Relaxed structures: Mg5Pt3

Films of Mg5Pt3 were cut with (100) or (101) faces. Each has the bulk's composition, and bare surfaces. The in-plane lattice was held at the bulk's, and all atoms relaxed.

The (100) surface of Mg5Pt3 (I4/mcm), 10.2 Å film, relaxed in r2SCAN:
32
Lattice="10.2409 0 0 0 5.3064 0 0 0 22.5826" pbc="T T F"
Mg 6.161 0 6.619
Mg 4.08 2.653 6.619
Pt 8.65 0 7.271
Pt 1.591 2.653 7.271
Mg 2.714 0 7.873
Mg 7.527 2.653 7.873
Pt 5.12 1.327 8.59
Pt 5.12 3.98 8.59
Mg 0 1.327 8.868
Mg 0 3.98 8.868
Mg 7.356 0 9.511
Mg 2.884 2.653 9.511
Pt 1.656 0 10.472
Pt 8.585 2.653 10.472
Mg 4.322 0 10.851
Mg 5.919 2.653 10.851
Mg 9.443 0 11.732
Mg 0.798 2.653 11.732
Pt 6.776 0 12.111
Pt 3.465 2.653 12.111
Mg 2.236 0 13.072
Mg 8.005 2.653 13.072
Mg 5.12 1.327 13.715
Mg 5.12 3.98 13.715
Pt 0 1.327 13.993
Pt 0 3.98 13.993
Mg 7.834 0 14.709
Mg 2.407 2.653 14.709
Pt 3.53 0 15.312
Pt 6.711 2.653 15.312
Mg 1.04 0 15.964
Mg 9.201 2.653 15.964

The (100) surface of Mg5Pt3 (I4/mcm), 10.2 Å film, relaxed in PBEsol:
32
Lattice="10.2377 0 0 0 5.2772 0 0 0 22.5826" pbc="T T F"
Mg 6.131 0 6.598
Mg 4.107 2.639 6.598
Pt 8.616 0 7.277
Pt 1.622 2.639 7.277
Mg 2.72 0 7.86
Mg 7.518 2.639 7.86
Pt 5.119 1.319 8.603
Pt 5.119 3.958 8.603
Mg 0 1.319 8.846
Mg 0 3.958 8.846
Mg 7.346 0 9.523
Mg 2.892 2.639 9.523
Pt 1.661 0 10.462
Pt 8.577 2.639 10.462
Mg 4.322 0 10.869
Mg 5.916 2.639 10.869
Mg 9.441 0 11.714
Mg 0.797 2.639 11.714
Pt 6.78 0 12.12
Pt 3.458 2.639 12.12
Mg 2.227 0 13.06
Mg 8.011 2.639 13.06
Mg 5.119 1.319 13.737
Mg 5.119 3.958 13.737
Pt 0 1.319 13.98
Pt 0 3.958 13.98
Mg 7.838 0 14.722
Mg 2.399 2.639 14.722
Pt 3.497 0 15.306
Pt 6.741 2.639 15.306
Mg 1.012 0 15.984
Mg 9.226 2.639 15.984
